Relaxed structures: R-3c Ni3C(01-12) on Fm-3m Cu(111)

1 cell of Ni3C(01-12) on 4 of Cu(111), with [2-1-10] along [1-21]; the film is strained by +0.9% and −3.9% in the plane and +1.7% along its normal. The learned potential PET-MAD placed the film on the substrate, for up to three pairs of terminations. DFT then relaxed up to 6 Å on each side of the interface, with the rest of the substrate held and the rest of the film rigid, and the same atoms of each slab alone.

The interface (8 C, 24 Cu and 24 Ni atoms), relaxed in r2SCAN+rVV10:
56
Lattice="0 4.3716 0 -5.0479 0 0 0 0 38.4" pbc="T T F"
Cu -3.785 0.724 7.195
Cu -1.261 0.724 7.195
Cu -5.047 2.909 7.195
Cu -2.523 2.909 7.195
Cu -2.524 1.452 9.223
Cu 0 1.452 9.223
Cu -3.786 3.638 9.223
Cu -1.262 3.638 9.223
Cu -5.043 0.002 11.255
Cu -2.519 0.002 11.255
Cu -3.781 2.188 11.255
Cu -1.257 2.188 11.255
Cu -3.78 0.741 13.298
Cu -1.258 0.74 13.296
Cu -5.04 2.934 13.311
Cu -2.516 2.935 13.319
Cu -5.043 1.454 15.322
Cu -2.517 1.452 15.333
Cu -3.777 3.667 15.385
Cu -1.248 3.667 15.386
Cu -3.787 2.16 17.316
Cu -1.255 2.161 17.319
Cu -5.025 0.03 17.499
Cu -2.502 0.024 17.5
Ni -2.533 2.669 19.277
Ni -0.01 2.706 19.269
Ni -3.723 0.542 19.755
Ni -1.198 0.493 19.754
C -4.972 1.57 20.684
C -2.445 3.826 20.676
Ni -1.37 2.461 21.437
Ni -3.894 2.943 21.433
Ni -2.154 0.251 22.351
Ni -4.675 0.784 22.357
Ni -2.85 2.298 23.543
Ni -0.328 3.114 23.544
C -4.491 1.595 24.061
C -1.969 3.822 24.059
Ni -3.581 0.129 24.686
Ni -1.052 0.911 24.687
Ni -4.264 2.37 25.784
Ni -1.751 3.046 25.783
Ni -4.963 0.128 26.867
Ni -2.439 0.912 26.868
C -4.048 1.615 27.477
C -1.524 3.796 27.476
Ni -0.616 2.306 28.081
Ni -3.139 3.104 28.083
Ni -1.304 0.159 29.163
Ni -3.831 0.878 29.162
Ni -1.999 2.307 30.306
Ni -4.525 3.098 30.306
C -3.6 1.658 30.927
C -1.077 3.749 30.927
Ni -2.736 0.089 31.252
Ni -0.209 0.943 31.254

The strained slab of R-3c Ni3C(01-12) alone (8 C and 24 Ni atoms), relaxed in r2SCAN+rVV10:
32
Lattice="0 4.3716 0 -5.0479 0 0 0 0 25.6" pbc="T T F"
Ni -4.991 2.747 6.779
Ni -2.467 2.686 6.779
Ni -1.09 0.463 7.405
Ni -3.614 0.599 7.404
C -4.926 1.638 8.185
C -2.403 3.795 8.184
Ni -1.35 2.464 8.979
Ni -3.874 2.969 8.979
Ni -2.151 0.247 9.902
Ni -4.675 0.815 9.902
Ni -2.831 2.307 11.08
Ni -0.308 3.125 11.081
C -4.471 1.603 11.602
C -1.948 3.832 11.601
Ni -3.558 0.138 12.229
Ni -1.029 0.921 12.23
Ni -4.242 2.38 13.326
Ni -1.728 3.055 13.326
Ni -4.94 0.137 14.41
Ni -2.416 0.922 14.41
C -4.026 1.625 15.019
C -1.502 3.806 15.019
Ni -0.593 2.315 15.623
Ni -3.116 3.114 15.626
Ni -1.282 0.169 16.706
Ni -3.808 0.888 16.704
Ni -1.976 2.316 17.849
Ni -4.502 3.107 17.848
C -3.577 1.667 18.469
C -1.055 3.759 18.469
Ni -2.713 0.099 18.794
Ni -0.186 0.953 18.797

The interface (8 C, 24 Cu and 24 Ni atoms), relaxed in r2SCAN+rVV10:
56
Lattice="0 4.3716 0 -5.0479 0 0 0 0 38.4" pbc="T T F"
Cu -3.785 0.724 7.07
Cu -1.261 0.724 7.07
Cu -5.047 2.909 7.07
Cu -2.523 2.909 7.07
Cu -2.524 1.452 9.098
Cu 0 1.452 9.098
Cu -3.786 3.638 9.098
Cu -1.262 3.638 9.098
Cu -5.043 0.002 11.13
Cu -2.519 0.002 11.13
Cu -3.781 2.188 11.13
Cu -1.257 2.188 11.13
Cu -3.783 0.736 13.166
Cu -1.252 0.736 13.162
Cu -5.037 2.921 13.204
Cu -2.515 2.934 13.184
Cu -5.045 1.405 15.235
Cu -2.515 1.442 15.17
Cu -1.229 3.646 15.245
Cu -3.784 3.65 15.256
Cu -2.476 0.02 17.232
Cu -3.777 2.127 17.163
Cu -1.275 2.16 17.176
Cu -4.984 4.311 17.669
Ni -0.041 2.121 19.212
Ni -2.599 2.967 19.163
C -4.24 3.702 19.612
C -1.694 1.462 19.657
Ni -3.293 0.764 20.225
Ni -0.8 4.36 20.228
Ni -1.487 2.242 21.366
Ni -4.005 2.929 21.351
Ni -2.191 0.005 22.44
Ni -4.713 0.789 22.437
C -3.804 3.675 23.046
C -1.276 1.484 23.053
Ni -2.893 2.189 23.655
Ni -0.367 2.972 23.66
Ni -3.599 0.052 24.749
Ni -1.086 0.728 24.748
Ni -4.301 2.185 25.847
Ni -1.773 2.97 25.849
C -0.864 1.483 26.453
C -3.389 3.669 26.454
Ni -2.482 0.792 27.036
Ni -5.006 4.361 27.036
Ni -0.643 2.233 28.147
Ni -3.167 2.919 28.146
Ni -3.877 0.781 29.184
Ni -1.354 4.37 29.184
C -0.429 1.459 29.877
C -2.953 3.691 29.876
Ni -2 2.238 30.474
Ni -4.523 2.912 30.471
Ni -2.818 0.206 31.415
Ni -0.294 0.572 31.415

The strained slab of R-3c Ni3C(01-12) alone (8 C and 24 Ni atoms), relaxed in r2SCAN+rVV10:
32
Lattice="0 4.3716 0 -5.0479 0 0 0 0 25.6" pbc="T T F"
Ni -0.025 2.14 6.732
Ni -2.55 3.001 6.731
C -1.695 1.438 7.042
C -4.219 3.703 7.042
Ni -3.296 0.78 7.654
Ni -0.773 4.361 7.655
Ni -1.467 2.209 8.82
Ni -3.99 2.934 8.82
Ni -4.678 0.784 9.891
Ni -2.154 4.36 9.891
C -1.246 1.478 10.504
C -3.77 3.666 10.504
Ni -2.855 2.182 11.121
Ni -0.331 2.962 11.122
Ni -3.554 0.047 12.202
Ni -1.041 0.723 12.202
Ni -4.257 2.18 13.3
Ni -1.728 2.965 13.302
C -0.819 1.478 13.907
C -3.344 3.664 13.908
Ni -2.438 0.787 14.489
Ni -4.962 4.356 14.489
Ni -0.598 2.227 15.601
Ni -3.122 2.914 15.599
Ni -3.832 0.776 16.638
Ni -1.309 4.365 16.637
C -0.385 1.454 17.33
C -2.908 3.686 17.33
Ni -1.955 2.233 17.927
Ni -4.479 2.907 17.925
Ni -2.774 0.2 18.869
Ni -0.25 0.567 18.868
